Relaxed surfaces of GeGa3SbAs2 (Imm2)

Miller indices refer to the conventional cell with roughly a = 4.1 Å, b = 28.6 Å, c = 5.8 Å. A slab's termination, or an adsorbate's site, needn't be the most stable one. Unless it was free, the lattice is the bulk crystal's, which may come from another functional.

A (010) slab (4 As, 6 Ga, 2 Ge and 2 Sb atoms), relaxed in r2SCAN+rVV10 with the first 6 atoms held:
14
Lattice="4.0825 0 0 0 5.7814 0 0 0 26.5551" pbc="T T F"
Ga 2.041 2.948 11.117
As 0 4.355 11.064
Ga 0 0.073 13.003
As 2.041 1.462 13.074
Sb 0 4.288 15.123
Ga 2.041 2.684 15.211
As 0 4.491 6.942
Ga 2.041 3.325 7.615
Ga 0 0.015 9.039
As 2.041 1.434 9.138
Ge 2.041 1.339 17.243
Ge 0 5.747 17.343
Ga 2.041 3.104 18.882
Sb 0 4.493 19.7

A (010) slab (4 As, 6 Ga, 2 Ge and 2 Sb atoms), relaxed in r2SCAN+rVV10:
14
Lattice="4.0825 0 0 0 5.7814 0 0 0 26.6897" pbc="T T F"
As 0 4.404 6.943
Ga 2.041 3.267 7.659
Ga 0 5.763 8.996
As 2.041 1.362 9.158
Sb 0 4.236 11.178
Ga 2.041 2.623 11.295
Ge 2.041 1.305 13.345
Ge 0 5.72 13.345
Ga 2.041 2.623 15.395
Sb 0 4.236 15.511
As 2.041 1.362 17.531
Ga 0 5.763 17.694
Ga 2.041 3.267 19.03
As 0 4.404 19.746

A (100) slab (20 As, 30 Ga, 10 Ge and 10 Sb atoms), relaxed in r2SCAN+rVV10:
70
Lattice="5.7814 0 0 0 28.648 0 0 0 22.445" pbc="T T F"
Sb 4.266 2.114 6.738
Sb 4.266 26.534 6.738
Ge 4.001 14.324 6.775
As 4.3 6.215 7.016
As 4.266 10.116 6.965
As 4.266 18.532 6.965
As 4.3 22.433 7.016
Ga 5.277 12.301 7.415
Ga 5.277 16.347 7.415
Ge 5.525 0 7.581
Ga 5.522 4.25 7.656
Ga 5.533 8.205 7.672
Ga 5.533 20.443 7.672
Ga 5.522 24.398 7.656
Ga 2.855 2.061 9.047
Ga 2.855 26.587 9.047
Ga 3.103 10.114 9.136
Sb 1.503 12.209 9.115
Ge 3.077 14.324 9.104
Sb 1.503 16.439 9.115
Ga 3.103 18.534 9.136
Ge 1.545 0 9.167
As 1.599 4.18 9.202
Ga 3.068 6.173 9.155
As 1.605 8.152 9.229
As 1.605 20.496 9.229
Ga 3.068 22.475 9.155
As 1.599 24.468 9.202
Ge 0.14 0 11.222
Sb 4.377 2.128 11.222
Ga 0.185 4.244 11.222
As 4.455 6.195 11.222
Ga 0.149 8.198 11.222
As 4.439 10.157 11.222
Ga 5.697 12.284 11.222
Ge 4.349 14.324 11.222
Ga 5.697 16.364 11.222
As 4.439 18.491 11.222
Ga 0.149 20.45 11.222
As 4.455 22.453 11.222
Ga 0.185 24.404 11.222
Sb 4.377 26.52 11.222
As 1.599 4.18 13.243
As 1.605 8.152 13.216
As 1.605 20.496 13.216
As 1.599 24.468 13.243
Ge 1.545 0 13.278
Ga 3.068 6.173 13.29
Ga 3.103 10.114 13.309
Sb 1.503 12.209 13.33
Ge 3.077 14.324 13.341
Sb 1.503 16.439 13.33
Ga 3.103 18.534 13.309
Ga 3.068 22.475 13.29
Ga 2.855 2.061 13.398
Ga 2.855 26.587 13.398
Ga 5.522 4.25 14.789
Ga 5.533 8.205 14.773
Ga 5.533 20.443 14.773
Ga 5.522 24.398 14.789
Ge 5.525 0 14.864
Ga 5.277 12.301 15.03
Ga 5.277 16.347 15.03
As 4.3 6.215 15.429
As 4.3 22.433 15.429
As 4.266 10.116 15.48
As 4.266 18.532 15.48
Sb 4.266 2.114 15.707
Ge 4.001 14.324 15.67
Sb 4.266 26.534 15.707

A (172) slab (20 As, 30 Ga, 10 Ge and 10 Sb atoms), relaxed in r2SCAN+rVV10 with the first 14 atoms held:
70
Lattice="10.0046 0 0 -3.3455 16.5335 0 0 0 22.7454" pbc="T T F"
Ga 6.549 2.456 11.239
Ga -0.128 14.246 11.228
Ge 2.462 0.027 11.332
Ga 3.369 11.63 11.344
As 5.838 11.714 11.34
Sb 2.464 14.104 11.296
Sb 9.142 2.468 11.396
As 5.842 4.806 11.442
Ga 0.028 7.074 11.426
As 2.508 7.135 11.426
As -0.829 9.383 11.36
Ga 6.697 9.414 11.414
Ge -3.337 16.528 11.39
Ga 3.374 4.844 11.518
Ge 9.197 2.692 6.806
Sb 2.757 0.131 6.898
Sb 6.073 5.007 6.963
As 5.878 11.809 7.131
As 2.562 14.102 7.068
As 2.509 7.361 7.157
As -0.807 9.568 7.177
Ga 0.222 0.566 7.515
Ge 6.925 2.62 7.674
Ga 3.566 5.256 7.655
Ga 0.255 14.299 7.738
Ga 6.868 9.723 7.849
Ga 3.563 12.029 7.826
Ga 0.173 7.465 7.863
Ga -0.203 3.58 9.082
Ga 3.22 15.389 9.096
Sb 5.844 15.332 9.17
Ge 3.33 1.156 9.292
Ge 5.786 1.182 9.264
Sb 2.437 3.633 9.326
Ga 3.302 8.222 9.335
Ga -0.028 10.543 9.317
Ga 6.651 12.812 9.253
As -0.884 12.855 9.328
As -0.87 5.939 9.428
Ga 6.666 5.969 9.405
As 5.781 8.254 9.43
As 2.45 10.524 9.364
Ga 3.144 1.198 13.393
Sb 5.757 1.231 13.436
As -0.824 5.919 13.435
As 5.858 8.224 13.397
Ga 0.052 10.454 13.418
As 2.519 10.54 13.382
Sb -0.91 12.927 13.393
Ga 6.441 12.947 13.439
Ge 5.758 15.31 13.378
As 2.503 3.59 13.476
Ga 6.706 5.921 13.487
Ga 3.372 8.243 13.485
Ge 3.288 15.281 13.519
Ga 0.045 3.629 13.611
Ga 0.026 0.349 14.984
Ga 3.638 5.096 14.989
Ga 0.315 7.407 14.961
Ga 6.994 9.659 14.986
Ga 3.421 12.115 15.015
Ga 6.992 2.856 15.065
Ge 0.318 14.494 15.061
As 5.975 4.972 15.645
As 2.648 7.217 15.613
As -0.661 9.514 15.595
As 9.302 2.564 15.711
Sb 2.526 0.19 15.819
Sb 5.9 11.871 15.833
Ge 2.646 14.351 15.794

A (110) slab (24 As, 36 Ga, 12 Ge and 12 Sb atoms), relaxed in r2SCAN+rVV10:
84
Lattice="5.7814 0 0 0 28.9374 0 0 0 26.405" pbc="T T F"
Sb 4.154 2.005 7.123
Sb 2.211 15.925 7.556
As 4.133 6.119 7.907
As 1.593 20.423 7.896
Ge 4.84 28.478 7.877
Ga 5.367 4.057 8.279
As 4.072 10.021 8.331
As 1.582 24.461 8.255
Ga 2.843 18.375 8.365
Ga 2.784 22.383 8.744
Ga 5.358 8.012 8.819
Ga 2.722 26.602 8.87
Ga 5.024 12.187 8.965
Ge 1.257 28.606 9.044
Ge 4.108 14.533 9.055
Ga 2.597 1.724 9.272
Ga 0.196 16.129 9.365
As 1.423 3.829 9.844
As 4.731 18.241 9.877
Ga 2.887 5.81 10.014
Ga 0.341 20.249 10.02
As 4.645 22.21 10.309
As 1.418 7.778 10.382
Ga 0.35 24.181 10.392
Ga 2.87 9.777 10.477
Sb 1.317 11.939 10.686
Sb 4.443 26.216 10.795
Ge 2.988 13.956 11.206
Ge 0.072 28.382 11.207
Sb 4.207 1.504 11.423
Sb 1.519 16.048 11.615
Ga 5.779 3.583 11.853
Ga 3.228 18.07 11.869
As 4.283 5.54 12.059
As 1.755 20.032 12.055
Ga 5.728 7.528 12.375
Ga 3.234 21.992 12.353
As 4.259 9.519 12.536
As 1.653 23.899 12.492
Ga 5.616 11.559 12.849
Ga 2.769 26.04 12.807
Ge 4.356 13.592 13.203
Ge 1.465 28.086 13.202
Ga 2.725 1.182 13.556
Ga 5.66 15.638 13.598
As 1.369 3.222 13.869
As 4.544 17.78 13.913
Ga 2.838 5.213 14.03
Ga 0.344 19.686 14.052
As 1.392 7.2 14.346
As 4.646 21.646 14.35
Ga 0.337 23.608 14.536
Ga 2.888 9.158 14.552
Sb 4.409 25.63 14.79
Sb 1.316 11.236 14.982
Ge 2.962 13.297 15.198
Ge 0.097 27.722 15.199
Sb 1.553 15.462 15.61
Sb 4.208 0.801 15.719
Ga 5.76 2.964 15.928
As 4.308 4.962 16.023
Ga 3.241 17.497 16.013
As 1.755 19.468 16.096
Ga 5.777 6.931 16.391
Ga 3.232 21.43 16.385
As 1.84 23.437 16.528
As 4.314 8.912 16.561
Ga 3.087 25.549 17.04
Ga 5.488 11.017 17.133
Ga 2.133 0.554 17.44
Ge 4.148 13.072 17.361
Ge 1.217 27.145 17.35
Ga 5.613 15.077 17.535
Ga 2.467 4.729 17.586
Ga 5.675 19.296 17.661
Ga 5.733 23.304 18.04
As 1.181 2.719 18.074
Ga 2.476 8.684 18.126
As 4.473 17.218 18.15
As 1.242 6.622 18.498
Ge 1.949 13.2 18.528
As 4.483 21.255 18.509
Sb 5.101 25.754 18.849
Sb 1.263 10.736 19.282
